Relaxed structures: R-3m RbLuO2(0001) on Fm-3m CeO2(111)

4 cells of RbLuO2(0001) on 3 of CeO2(111), with [11-20] along [1-21]; the film is strained by −1.4% and −1.4% in the plane and +0.6% along its normal. The learned potential PET-MAD placed the film on the substrate, for up to three pairs of terminations. DFT then relaxed up to 6 Å on each side of the interface, with the rest of the substrate held and the rest of the film rigid, and the same atoms of each slab alone.

The interface (18 Ce, 12 Lu, 60 O and 12 Rb atoms), relaxed in r2SCAN+rVV10:
102
Lattice="0 6.6408 0 -5.7511 -3.3204 0 0 0 51.84" pbc="T T F"
O -3.83 0.001 6.546
O -5.747 3.322 6.546
O -1.913 3.322 6.546
Ce -5.749 1.106 7.301
Ce -1.915 1.106 7.301
Ce -3.832 4.427 7.301
O -5.749 -1.106 8.1
O -1.915 -1.106 8.1
O -3.832 2.215 8.1
O -3.833 -2.213 9.62
O -5.75 1.108 9.62
O -1.916 1.108 9.62
Ce -1.919 -1.105 10.416
Ce -3.836 2.216 10.416
Ce -0.002 2.216 10.416
O -3.834 0 11.191
O 0 0 11.191
O -1.917 3.32 11.191
O -1.917 -1.107 12.753
O -3.834 2.214 12.753
O 0 2.214 12.753
Ce -3.834 0 13.536
Ce 0 0 13.536
Ce -1.917 3.32 13.536
O -3.834 -2.214 14.319
O -1.917 1.107 14.319
O 0 4.427 14.319
O -3.834 0 15.884
O 0 0 15.884
O -1.917 3.32 15.884
Ce -3.834 -2.214 16.666
Ce -1.917 1.107 16.666
Ce 0 4.427 16.666
O -1.917 -1.107 17.449
O -3.834 2.214 17.449
O 0 2.214 17.449
O -3.835 -2.215 19.027
O -5.75 1.106 19.027
O -1.917 1.108 19.027
Ce -3.834 2.213 19.791
Ce 0 2.213 19.791
Ce -1.917 5.533 19.794
O -3.826 -0.006 20.613
O -1.916 3.329 20.614
O -0.007 6.636 20.614
O -5.75 -1.108 22.135
O -3.833 2.212 22.134
O -1.917 5.533 22.182
Ce -3.839 0.001 22.898
Ce -5.745 3.322 22.899
Ce -1.916 3.313 22.9
O -5.69 1.071 23.781
O -1.917 1.174 23.782
O -3.892 4.39 23.782
Rb -3.819 2.188 26.245
Rb -5.735 -1.132 26.278
O -4.767 0.528 28.269
O -1.904 2.182 28.27
O -4.768 3.835 28.269
O -1.895 5.501 28.317
Lu -3.799 -1.139 29.324
Lu -0.944 0.51 29.324
Lu -0.943 3.854 29.326
Lu -3.812 2.182 29.424
O -5.729 -1.139 30.488
O -2.855 0.522 30.51
O -5.728 2.182 30.51
O -2.854 3.841 30.51
Rb -4.771 0.52 32.599
Rb -1.895 2.181 32.599
Rb -4.771 3.841 32.599
Rb -1.895 5.501 32.599
O -3.812 -1.139 34.713
O -0.937 0.521 34.713
O -3.812 2.181 34.713
O -0.937 3.841 34.713
Lu -5.729 -1.14 35.841
Lu -2.854 0.52 35.841
Lu -5.729 2.181 35.841
Lu -2.854 3.841 35.841
O -4.771 0.521 36.969
O -1.896 2.181 36.969
O -4.771 3.841 36.969
O -1.896 5.501 36.969
Rb -3.812 -1.14 39.082
Rb -0.937 0.52 39.082
Rb -3.812 2.181 39.082
Rb -0.937 3.841 39.082
O -0.002 2.178 41.137
O -0.002 5.498 41.137
O -2.832 0.518 41.17
O -2.832 3.838 41.17
Lu -4.762 0.518 42.277
Lu -4.762 3.838 42.277
Lu -1.912 2.177 42.375
Lu -1.912 5.498 42.375
O -3.859 -1.142 43.399
O -3.859 2.179 43.399
O -0.886 0.519 43.471
O -0.886 3.84 43.471
Rb -5.648 -1.14 45.361
Rb -5.648 2.18 45.361

The strained slab of R-3m RbLuO2(0001) alone (12 Lu, 24 O and 12 Rb atoms), relaxed in r2SCAN+rVV10:
48
Lattice="0 6.6408 0 -5.7511 -3.3204 0 0 0 33.6" pbc="T T F"
Rb -0.081 2.172 7.369
Rb -0.084 5.492 7.369
O -4.824 0.513 9.165
O -4.824 3.834 9.165
O -1.84 2.174 9.255
O -1.84 5.494 9.256
Lu -3.789 -1.147 10.26
Lu -3.789 2.174 10.259
Lu -0.942 0.513 10.383
Lu -0.942 3.834 10.383
O -2.879 0.513 11.425
O -2.879 3.834 11.425
O -5.694 -1.147 11.468
O -5.694 2.174 11.467
Rb -4.763 0.513 13.56
Rb -1.888 2.174 13.56
Rb -4.763 3.834 13.56
Rb -1.888 5.494 13.56
O -3.804 -1.146 15.675
O -0.929 0.514 15.675
O -3.804 2.174 15.675
O -0.929 3.834 15.675
Lu -5.722 -1.147 16.802
Lu -2.846 0.513 16.802
Lu -5.722 2.174 16.802
Lu -2.846 3.834 16.802
O -4.764 0.514 17.93
O -1.888 2.174 17.93
O -4.764 3.834 17.93
O -1.888 5.494 17.93
Rb -3.805 -1.147 20.044
Rb -0.929 0.513 20.044
Rb -3.805 2.174 20.044
Rb -0.929 3.834 20.044
O -5.746 -1.149 22.099
O -2.824 0.511 22.132
O -5.746 2.171 22.099
O -2.824 3.831 22.132
Lu -4.754 0.511 23.238
Lu -4.754 3.831 23.238
Lu -1.905 2.17 23.336
Lu -1.905 5.491 23.336
O -3.851 -1.149 24.361
O -0.879 0.512 24.433
O -3.851 2.171 24.361
O -0.879 3.833 24.433
Rb -5.64 -1.147 26.322
Rb -5.64 2.173 26.322
